Relaxed structures: P63/mmc Pt2Si3(10-10) on Fm-3m Al(100)

1 cell of Pt2Si3(10-10) on 6 of Al(100), with [1-210] along [001]; the film is strained by +1.9% and −0.6% in the plane and −0.9% along its normal. The learned potential PET-MAD placed the film on the substrate, for up to three pairs of terminations. DFT then relaxed up to 6 Å on each side of the interface, with the rest of the substrate held and the rest of the film rigid, and the same atoms of each slab alone.

The interface (36 Al, 16 Pt and 24 Si atoms), relaxed in r2SCAN+rVV10:
76
Lattice="2.8127 2.8127 0 -8.4381 8.4381 0 0 0 38.4" pbc="T T F"
Al 1.404 1.403 7.176
Al -1.409 4.216 7.176
Al 1.404 4.216 7.176
Al -4.221 7.028 7.176
Al -1.409 7.028 7.176
Al -4.221 9.841 7.176
Al -0.002 2.811 9.206
Al 2.81 2.811 9.206
Al -2.815 5.624 9.206
Al -0.002 5.624 9.206
Al -5.628 8.436 9.206
Al -2.815 8.436 9.206
Al 1.406 1.406 11.22
Al -4.219 4.219 11.22
Al -1.407 4.219 11.22
Al 1.406 4.219 11.22
Al -7.032 7.032 11.22
Al -4.219 7.032 11.22
Al -0.036 0.042 13.246
Al -2.78 5.594 13.226
Al -2.785 8.405 13.198
Al -5.637 8.464 13.197
Al -2.788 2.792 13.272
Al -0.008 2.842 13.257
Al -4.177 7.007 15.137
Al -7.048 7.055 15.131
Al 1.355 1.465 15.283
Al -4.119 4.17 15.289
Al -1.418 1.443 15.389
Al -1.355 4.214 15.38
Al -5.587 5.605 17.048
Al -5.62 8.417 16.991
Al -2.768 5.719 17.245
Al -5.63 11.176 17.331
Al 0.011 2.792 17.432
Al -2.751 2.954 17.669
Si -5.734 7.024 19.043
Pt -5.322 9.503 19.356
Si -1.741 5.571 19.518
Si 1.32 2.632 19.623
Pt -3.386 7.437 19.698
Pt -2.542 3.554 20.556
Si -4.128 5.334 20.712
Si -7.197 8.547 20.694
Pt -0.568 1.686 20.891
Si -0.213 4.095 21.651
Si -4.029 7.942 22.008
Si -2.998 4.027 22.889
Pt -6.311 7.96 22.895
Si 0.36 1.152 23.004
Pt -4.718 5.73 23.044
Pt -0.991 4.806 23.968
Si -5.536 9.933 24.004
Pt 1.173 3.176 24.06
Si -2.663 6.515 24.074
Si -1.34 2.61 25.119
Si -5.56 6.831 25.19
Si 1.616 2.447 26.281
Si -1.478 5.582 26.284
Pt -3.209 7.26 26.288
Pt -5.091 9.211 26.284
Pt -0.395 1.641 27.347
Pt -2.282 3.579 27.351
Si -4.019 5.268 27.361
Si -7.096 8.389 27.359
Si 0.071 4.016 28.395
Si -4.157 8.233 28.612
Si 0.217 1.042 29.6
Si -2.907 4.165 29.603
Pt -4.604 5.86 29.601
Pt -6.522 7.79 29.597
Pt -0.893 4.965 30.649
Si -2.587 6.658 30.634
Si -5.721 9.799 30.634
Pt 1.02 3.048 30.653
Si -1.345 2.602 31.351

The strained slab of P63/mmc Pt2Si3(10-10) alone (16 Pt and 24 Si atoms), relaxed in r2SCAN+rVV10:
40
Lattice="2.8127 2.8127 0 -8.4381 8.4381 0 0 0 25.6" pbc="T T F"
Si -5.539 6.817 6.569
Si 1.673 2.42 7.296
Si -1.501 5.592 7.297
Pt -3.191 7.271 7.363
Pt -5.075 9.178 7.362
Pt -0.372 1.649 8.373
Pt -2.268 3.55 8.374
Si -3.964 5.232 8.358
Si -7.116 8.404 8.355
Si 0.086 4.006 9.306
Si -4.131 8.226 9.537
Si 0.242 1.037 10.588
Si -2.879 4.163 10.589
Pt -4.612 5.838 10.615
Pt -6.463 7.8 10.611
Pt 1.032 3.051 11.645
Pt -0.855 4.962 11.647
Si -2.583 6.635 11.672
Si -5.679 9.815 11.669
Si -1.319 2.601 12.759
Si -5.539 6.823 12.83
Si 1.637 2.438 13.921
Si -1.457 5.574 13.925
Pt -3.188 7.251 13.928
Pt -5.07 9.202 13.925
Pt -0.374 1.632 14.988
Pt -2.26 3.57 14.991
Si -3.997 5.259 15.001
Si -7.074 8.38 14.999
Si 0.093 4.007 16.035
Si -4.135 8.224 16.252
Si 0.238 1.033 17.24
Si -2.885 4.157 17.243
Pt -4.583 5.851 17.241
Pt -6.501 7.781 17.237
Pt 1.042 3.039 18.293
Pt -0.872 4.956 18.29
Si -2.565 6.649 18.274
Si -5.7 9.79 18.274
Si -1.324 2.593 18.991
